Relaxed structures: R-3m PtCoO2(01-12) on Cmcm CaSO4(100)

5 cells of PtCoO2(01-12) on 2 of CaSO4(100), with [01-1-1] along [010]; the film is strained by +0.4% and −0.9% in the plane and +0.4% along its normal. The learned potential PET-MAD placed the film on the substrate, for up to three pairs of terminations. DFT then relaxed up to 6 Å on each side of the interface, with the rest of the substrate held and the rest of the film rigid, and the same atoms of each slab alone.

The strained slab of R-3m PtCoO2(01-12) alone (25 Co, 50 O and 25 Pt atoms), relaxed in r2SCAN+rVV10:
100
Lattice="6.1802 0 0 0 13.9425 0 0 0 24" pbc="T T F"
O 5.018 1.424 6.809
O 5.018 4.212 6.809
O 5.018 7.001 6.809
O 5.018 9.789 6.809
O 5.018 12.578 6.809
Co 3.938 0.03 7.326
Co 3.938 2.818 7.326
Co 3.938 5.607 7.326
Co 3.938 8.395 7.326
Co 3.938 11.184 7.326
Pt 0.721 1.424 7.368
Pt 0.721 4.213 7.368
Pt 0.721 7.001 7.368
Pt 0.721 9.79 7.368
Pt 0.721 12.578 7.368
O 2.699 1.424 7.8
O 2.699 4.212 7.8
O 2.699 7.001 7.8
O 2.699 9.789 7.8
O 2.699 12.578 7.8
O 4.334 0.03 9.142
O 4.334 2.818 9.142
O 4.334 5.607 9.142
O 4.334 8.395 9.142
O 4.334 11.184 9.142
Co 3.169 1.424 9.634
Co 3.169 4.212 9.634
Co 3.169 7.001 9.634
Co 3.169 9.789 9.634
Co 3.169 12.578 9.634
Pt 0.079 0.03 9.674
Pt 0.079 2.818 9.674
Pt 0.079 5.607 9.674
Pt 0.079 8.395 9.674
Pt 0.079 11.184 9.674
O 2.008 0.03 10.178
O 2.008 2.818 10.178
O 2.008 5.607 10.178
O 2.008 8.395 10.178
O 2.008 11.184 10.178
O 3.671 1.423 11.475
O 3.671 4.212 11.475
O 3.671 7 11.475
O 3.671 9.789 11.475
O 3.671 12.577 11.475
Co 2.512 0.029 12
Pt 5.602 1.424 12
Co 2.512 2.817 12
Pt 5.602 4.212 12
Co 2.512 5.606 12
Pt 5.602 7.001 12
Co 2.512 8.395 12
Pt 5.602 9.789 12
Co 2.512 11.183 12
Pt 5.602 12.578 12
O 1.358 1.423 12.527
O 1.358 4.212 12.527
O 1.358 7 12.527
O 1.358 9.788 12.527
O 1.358 12.577 12.527
O 3.015 0.028 13.814
O 3.015 2.817 13.814
O 3.015 5.605 13.814
O 3.015 8.394 13.814
O 3.015 11.182 13.814
Pt 4.951 0.028 14.311
Pt 4.951 2.816 14.311
Pt 4.951 5.605 14.311
Pt 4.951 8.393 14.311
Pt 4.951 11.182 14.311
Co 1.867 1.422 14.358
Co 1.867 4.21 14.358
Co 1.867 6.999 14.358
Co 1.867 9.787 14.358
Co 1.867 12.575 14.358
O 0.71 0.027 14.861
O 0.71 2.816 14.861
O 0.71 5.604 14.861
O 0.71 8.393 14.861
O 0.71 11.181 14.861
O 2.35 1.421 16.207
O 2.35 4.209 16.207
O 2.35 6.998 16.207
O 2.35 9.786 16.207
O 2.35 12.575 16.207
Pt 4.321 1.424 16.625
Pt 4.321 4.213 16.625
Pt 4.321 7.001 16.625
Pt 4.321 9.79 16.625
Pt 4.321 12.578 16.625
Co 1.106 0.025 16.667
Co 1.106 2.813 16.667
Co 1.106 5.602 16.667
Co 1.106 8.39 16.667
Co 1.106 11.179 16.667
O 0.021 1.419 17.18
O 0.021 4.207 17.18
O 0.021 6.996 17.18
O 0.021 9.784 17.18
O 0.021 12.573 17.18
